Relaxed surfaces of Li7O2As (Fd-3m)

Miller indices refer to the conventional cell with roughly a = 9.6 Å. A slab's termination, or an adsorbate's site, needn't be the most stable one. Unless it was free, the lattice is the bulk crystal's, which may come from another functional.

A (110) slab (8 As, 56 Li and 16 O atoms), relaxed in r2SCAN with the first 30 atoms held:
80
Lattice="6.7434 0 0 0 9.5366 0 0 0 27.5467" pbc="T T F"
O 0 0 12.176
O 3.372 0 12.176
Li 5.058 1.068 12.176
Li 1.686 1.192 12.176
Li 1.686 3.452 12.176
As 5.058 3.576 12.176
As 1.686 5.96 12.176
Li 5.058 6.085 12.176
Li 5.058 8.344 12.176
Li 1.686 8.469 12.176
Li 0.088 1.192 13.773
Li 3.284 1.192 13.773
Li 3.46 8.344 13.773
Li 6.655 8.344 13.773
O 1.686 2.384 13.861
Li 0.088 3.576 13.949
Li 3.284 3.576 13.949
Li 3.46 5.96 13.949
Li 6.655 5.96 13.949
O 5.058 7.152 13.861
As 5.058 1.192 15.547
Li 1.686 1.317 15.547
Li 1.686 3.576 15.547
Li 5.058 3.701 15.547
O 0 4.768 15.547
O 3.372 4.768 15.547
Li 1.686 5.836 15.547
Li 5.058 5.96 15.547
Li 5.058 8.22 15.547
As 1.686 8.344 15.547
Li 0.199 2.213 6.952
Li 3.57 7.323 6.952
Li 2.953 0.837 7.432
Li 6.324 8.699 7.432
O 1.854 2.305 7.501
O 5.226 7.232 7.501
Li 3.358 3.292 7.618
Li 6.729 6.244 7.618
As 5.237 1.299 8.639
As 1.865 8.238 8.639
Li 1.172 1.229 8.901
Li 1.422 3.484 8.931
Li 4.794 6.052 8.931
Li 4.544 8.308 8.901
Li 5.391 3.856 9.024
O 3.522 4.524 9.021
O 0.15 5.013 9.021
Li 2.019 5.68 9.024
Li 3.466 2.83 10.073
Li 0.094 6.707 10.073
Li 3.062 0.575 10.381
Li 6.433 8.962 10.381
O 1.712 2.24 10.569
O 5.084 7.297 10.569
Li 6.634 1.996 10.761
Li 0.131 4.591 10.805
Li 3.503 4.946 10.805
Li 3.262 7.541 10.761
Li 3.274 0.167 16.826
Li 6.646 9.37 16.826
O 1.659 2.431 17.11
Li 3.369 3.111 17.105
Li 6.741 6.425 17.105
O 5.031 7.106 17.11
Li 6.581 2.027 17.414
Li 3.209 7.509 17.414
Li 0.855 4.042 17.792
Li 4.227 5.494 17.792
Li 4.661 1.011 18.514
Li 1.899 1.201 18.476
Li 5.271 8.336 18.476
Li 1.289 8.526 18.514
O 6.638 0.257 18.649
O 3.266 9.279 18.649
As 5.176 3.421 19.134
As 1.804 6.115 19.134
Li 6.425 1.456 19.984
Li 3.053 8.081 19.984
Li 3.238 4.446 20.145
Li 6.61 5.091 20.145

A (310) slab (14 As, 98 Li and 28 O atoms), relaxed in r2SCAN with the first 50 atoms held:
140
Lattice="9.5366 0 0 0 15.0786 0 0 0 24.615" pbc="T T F"
Li 1.317 0 10.8
Li 3.576 0 10.8
Li 5.836 0 10.8
As 8.344 0 10.8
O 7.152 3.77 10.8
Li 1.192 7.539 10.8
Li 3.452 7.539 10.8
As 5.96 7.539 10.8
Li 8.469 7.539 10.8
O 7.152 11.309 10.8
Li 5.96 2.301 11.436
Li 8.344 9.84 11.436
Li 3.576 2.144 11.514
Li 1.192 9.683 11.514
Li 8.344 2.38 11.593
O 0 6.031 11.554
Li 5.96 9.919 11.593
O 4.768 13.571 11.554
Li 1.192 2.222 11.672
Li 3.576 9.762 11.672
O 2.384 0.754 12.308
Li 1.068 4.524 12.308
As 3.576 4.524 12.308
Li 6.085 4.524 12.308
Li 8.344 4.524 12.308
O 2.384 8.293 12.308
As 1.192 12.063 12.308
Li 3.701 12.063 12.308
Li 5.96 12.063 12.308
Li 8.22 12.063 12.308
Li 1.192 6.825 12.943
Li 3.576 14.364 12.943
Li 8.344 6.667 13.022
Li 5.96 14.207 13.022
O 0 3.016 13.061
Li 3.576 6.903 13.101
O 4.768 10.555 13.061
Li 1.192 14.443 13.101
Li 5.96 6.746 13.18
Li 8.344 14.285 13.18
Li 1.192 1.508 13.815
Li 3.452 1.508 13.815
As 5.96 1.508 13.815
Li 8.469 1.508 13.815
O 7.152 5.278 13.815
Li 1.317 9.047 13.815
Li 3.576 9.047 13.815
Li 5.836 9.047 13.815
As 8.344 9.047 13.815
O 7.152 12.817 13.815
Li 8.246 14.252 6.392
Li 7.427 8.567 6.618
Li 9.038 1.687 6.791
O 0.064 0.047 7.235
Li 6.718 4.154 7.343
Li 5.726 11.049 7.285
Li 3.708 3.994 7.438
As 8.402 6.369 7.463
Li 9.084 4.01 7.637
O 7.287 9.996 7.681
Li 8.154 11.612 7.653
As 6.176 13.606 7.695
Li 1.237 13.749 7.685
O 7.752 2.588 7.82
Li 1.457 11.133 7.775
Li 1.279 6.212 8.036
Li 3.746 13.156 8.086
Li 1.583 0.785 8.189
Li 7.141 0.778 8.241
O 0.251 12.281 8.381
O 5.129 4.502 8.502
Li 6.212 6.375 8.45
Li 8.924 14.01 8.63
Li 4.259 0.404 8.684
Li 8.38 8.763 8.704
As 1.651 3.299 8.831
Li 4.126 8.279 8.782
Li 1.595 8.748 9.039
As 3.544 10.627 8.976
O 2.595 14.437 9.015
Li 8.983 1.98 9.142
Li 6.547 2.936 9.234
Li 6.465 10.186 9.334
Li 3.738 5.601 9.354
O 2.42 6.997 9.36
Li 4.098 3.102 9.554
Li 1.89 12.71 9.824
Li 9.409 11.154 9.877
Li 8.423 5.113 10.019
Li 5.013 12.51 10.035
Li 7.365 12.913 9.978
O 4.791 1.486 10.174
Li 5.836 4.966 10.205
O 0.059 9.052 10.166
Li 1.61 5.394 10.294
Li 1.61 3.653 14.321
Li 5.836 4.081 14.41
O 4.791 7.561 14.441
O 0.059 15.074 14.449
Li 8.423 3.935 14.596
Li 7.365 11.213 14.637
Li 5.013 11.615 14.58
Li 9.409 12.972 14.739
Li 1.89 11.416 14.791
Li 4.098 5.945 15.061
O 2.42 2.05 15.255
Li 3.738 3.446 15.261
Li 6.465 13.94 15.281
Li 6.547 6.111 15.381
Li 8.983 7.067 15.473
Li 1.595 0.299 15.576
O 2.595 9.688 15.6
As 3.544 13.499 15.639
Li 4.126 0.768 15.833
As 1.651 5.748 15.784
Li 8.38 0.284 15.911
Li 4.259 8.643 15.931
Li 8.924 10.115 15.985
O 5.129 4.545 16.113
Li 6.212 2.672 16.165
O 0.251 11.845 16.234
Li 1.583 8.262 16.426
Li 7.141 8.269 16.374
Li 3.746 10.97 16.529
Li 1.279 2.836 16.579
O 7.752 6.459 16.795
Li 1.457 12.992 16.84
Li 1.237 10.377 16.93
As 6.176 10.52 16.92
O 7.287 14.129 16.934
Li 9.084 5.038 16.978
Li 8.154 12.514 16.962
As 8.402 2.678 17.152
Li 3.708 5.054 17.177
Li 6.718 4.893 17.272
Li 5.726 13.077 17.33
O 0.064 9 17.38
Li 9.038 7.36 17.824
Li 7.427 0.48 17.997
Li 8.246 9.874 18.224

A (110) slab (8 As, 56 Li and 16 O atoms), relaxed in r2SCAN with the first 40 atoms held:
80
Lattice="6.7434 0 0 0 9.5366 0 0 0 25.9489" pbc="T T F"
Li 0.088 3.576 10.402
Li 3.284 3.576 10.402
Li 3.46 5.96 10.402
Li 6.655 5.96 10.402
O 1.686 2.384 10.49
O 5.058 7.152 10.49
Li 0.088 1.192 10.578
Li 3.284 1.192 10.578
Li 3.46 8.344 10.578
Li 6.655 8.344 10.578
O 0 0 12.176
O 3.372 0 12.176
Li 5.058 1.068 12.176
Li 1.686 1.192 12.176
Li 1.686 3.452 12.176
As 5.058 3.576 12.176
As 1.686 5.96 12.176
Li 5.058 6.085 12.176
Li 5.058 8.344 12.176
Li 1.686 8.469 12.176
Li 0.088 1.192 13.773
Li 3.284 1.192 13.773
Li 3.46 8.344 13.773
Li 6.655 8.344 13.773
O 1.686 2.384 13.861
Li 0.088 3.576 13.949
Li 3.284 3.576 13.949
Li 3.46 5.96 13.949
Li 6.655 5.96 13.949
O 5.058 7.152 13.861
As 5.058 1.192 15.547
Li 1.686 1.317 15.547
Li 1.686 3.576 15.547
Li 5.058 3.701 15.547
O 0 4.768 15.547
O 3.372 4.768 15.547
Li 1.686 5.836 15.547
Li 5.058 5.96 15.547
Li 5.058 8.22 15.547
As 1.686 8.344 15.547
Li 0.386 1.195 7.047
Li 2.986 1.195 7.047
Li 3.757 8.342 7.047
Li 6.358 8.342 7.047
Li 0.249 3.557 7.137
Li 3.123 3.557 7.137
Li 3.62 5.979 7.137
Li 6.495 5.979 7.137
O 1.686 2.429 7.376
O 5.058 7.108 7.376
As 5.058 1.159 8.486
As 1.686 8.378 8.486
Li 5.058 3.68 8.801
O 0 4.768 8.751
O 3.372 4.768 8.751
Li 1.686 5.857 8.801
Li 1.686 1.357 8.905
Li 1.686 3.606 8.86
Li 5.058 5.931 8.86
Li 5.058 8.18 8.905
O 1.686 2.442 17.23
Li 0.24 3.669 17.168
Li 3.131 3.669 17.168
Li 3.612 5.868 17.168
Li 6.503 5.868 17.168
O 5.058 7.094 17.23
Li 3.62 1.376 17.587
Li 6.495 1.376 17.587
Li 0.248 8.16 17.587
Li 3.123 8.16 17.587
Li 1.686 0.848 18.444
Li 5.058 8.689 18.444
As 5.058 3.444 18.683
As 1.686 6.093 18.683
O 0 0 18.839
O 3.372 0 18.839
Li 1.686 3.562 19.081
Li 5.058 5.974 19.081
Li 5.058 0.994 19.653
Li 1.686 8.542 19.653

A (311) slab (8 As, 56 Li and 16 O atoms), relaxed in r2SCAN with the first 30 atoms held:
80
Lattice="6.7434 0 0 -3.3717 11.1826 0 0 0 25.5615" pbc="T T F"
Li 1.686 6.555 10.699
As 5.058 2.542 11.306
Li -0.088 8.053 11.268
Li 3.46 8.053 11.268
Li 1.686 2.488 11.418
O 1.686 0.508 11.665
O 0 6.1 11.665
O 3.372 6.1 11.665
Li -1.686 9.711 11.912
As 1.686 9.658 12.024
Li 0.088 4.146 12.062
Li 3.284 4.146 12.062
Li -1.686 5.644 12.631
Li 1.686 5.591 12.743
Li 0.088 0.08 12.781
Li 3.284 0.08 12.781
O 1.686 3.558 13.103
Li 0.088 7.037 13.425
Li 3.284 7.037 13.425
Li 1.686 1.525 13.462
Li 5.058 1.472 13.575
Li 0.088 2.97 14.143
Li 3.284 2.97 14.143
As -1.686 8.641 14.181
Li 1.686 8.588 14.294
O 0 1.017 14.54
O 3.372 1.017 14.54
O 1.686 6.608 14.54
Li 1.686 4.628 14.787
As 5.058 4.575 14.9
Li -0.098 2.958 7.014
Li 2.235 5.855 7.119
Li 3.554 1.801 7.175
Li 3.207 9.95 7.48
O 5.059 2.687 7.697
Li 4.354 4.368 7.656
As 1.806 7.974 8.047
Li 0.331 9.96 8.166
As 1.767 3.767 8.374
Li -0.01 6.117 8.352
O 3.347 0.494 8.631
Li 5.395 1.037 8.561
Li 1.561 1.122 8.567
O 5.031 5.654 8.827
Li 4.368 7.487 8.757
O -3.22 11.103 8.841
Li 3.756 2.435 9.198
Li -0.798 3.842 9.251
Li 2.513 9.692 9.707
Li -1.756 10.218 9.665
Li 3.559 5.155 9.838
O -1.737 8.493 10.325
Li 3.588 0.404 10.544
Li -1.446 6.479 10.525
Li 0.011 0.668 10.604
Li 3.251 10.351 14.828
Li 0.041 6.45 15.499
Li 3.337 6.43 15.48
Li 4.7 0.18 15.578
Li 1.794 0.774 15.644
Li -0.185 9.525 15.989
O 1.838 9.487 15.984
Li -0.412 1.968 16.16
Li 3.943 2.267 16.284
Li 3.657 8.813 16.371
Li 1.644 7.654 16.544
Li -1.62 7.021 16.911
Li -0.23 4.742 17.12
Li 3.645 4.815 17.133
As 1.719 3.199 17.185
O 5.094 1.112 17.298
O 3.271 6.816 17.344
O 0.153 6.717 17.394
Li 2.276 10.539 17.482
Li 1.701 5.845 17.953
Li 3.39 0.952 18.207
As -1.798 10.117 18.154
Li 0.088 1.349 18.334
Li -0.172 8.198 18.447
Li 3.657 8.004 18.698

A (210) slab (10 As, 70 Li and 20 O atoms), relaxed in r2SCAN with the first 38 atoms held:
100
Lattice="9.5366 0 0 -4.7683 10.6622 0 0 0 24.7222" pbc="T T F"
Li -1.192 5.753 10.706
Li 1.192 5.92 10.65
Li 1.192 0.533 10.762
Li 3.452 0.533 10.762
As 5.96 0.533 10.762
Li 8.469 0.533 10.762
Li 3.576 5.976 10.817
Li 5.96 5.809 10.873
O 7.152 4.265 11.295
O 4.768 9.596 11.295
Li -1.192 2.721 11.717
Li 1.192 2.554 11.772
As -1.192 7.997 11.828
Li 1.317 7.997 11.828
Li 3.576 7.997 11.828
Li 5.836 7.997 11.828
Li 3.576 2.61 11.939
Li 5.96 2.777 11.884
O 2.384 1.066 12.361
O 4.768 6.397 12.361
Li 3.576 10.018 12.839
Li -3.576 10.185 12.783
Li -1.317 4.798 12.894
As 1.192 4.798 12.894
Li 3.701 4.798 12.894
Li 5.96 4.798 12.894
Li -1.192 10.24 12.95
Li 1.192 10.073 13.006
O 4.768 3.199 13.427
O 2.384 8.53 13.427
Li 3.576 6.986 13.849
Li 5.96 6.819 13.905
Li 1.317 1.599 13.96
Li 3.576 1.599 13.96
Li 5.836 1.599 13.96
As 8.344 1.599 13.96
Li 1.192 7.042 14.016
Li -1.192 6.875 14.072
Li 7.311 2.157 6.786
Li 3.691 7.96 6.765
Li 1.116 8.15 6.772
O 2.295 6.869 7.287
As 3.501 10.519 7.278
Li -3.863 9.544 7.744
Li -1.646 4.993 7.915
Li 1.359 5.413 7.898
Li 5.551 4.528 8.057
Li -1.459 9.437 8.118
O 6.988 3.305 8.181
Li 3.624 6.151 8.293
O 0.178 8.712 8.285
As 6.073 7.079 8.37
Li 1.299 10.234 8.367
Li 3.054 1.541 8.542
Li 0.543 1.11 8.657
Li -0.793 7.136 8.777
Li 1.741 7.727 8.817
Li 7.747 1.68 8.979
O 2.157 0.025 9.071
O -0.175 5.274 9.138
Li 5.583 2.61 9.327
As 3.345 3.796 9.445
Li 0.786 3.667 9.643
Li -1.55 3.786 9.708
Li 3.79 8.807 9.714
Li -2.973 9.035 9.987
Li 0.105 9.116 10.073
O -0.119 2.073 10.225
O 2.482 7.423 10.446
O 4.868 0.063 14.417
O 6.98 5.311 14.432
Li 6.595 3.452 14.594
Li 0.014 3.721 14.729
Li 2.656 3.886 14.969
Li 1.187 9.171 14.994
Li 3.363 8.824 15.117
Li -0.988 9.425 15.132
As -3.482 9.052 15.198
O 2.349 2.115 15.511
Li 5.328 5 15.58
O -0.01 7.674 15.589
Li 8.862 0.097 15.957
Li 6.157 0.532 15.978
Li 8.351 2.383 16.212
Li -1.846 4.783 16.19
Li 0.668 5.736 16.219
As 3.226 6.091 16.3
Li 3.91 2.14 16.398
Li -1.649 7.645 16.388
Li 1.477 0.66 16.476
O -0.218 4.121 16.531
O 2.453 9.757 16.471
Li 1.069 2.802 16.753
Li 4.73 7.894 16.935
Li 1.666 8.105 16.89
As 6.082 2.924 17.229
O -0.134 1.35 17.347
Li 7.828 0.424 17.844
Li 4.4 4.604 17.94
Li -0.841 3.071 18.084
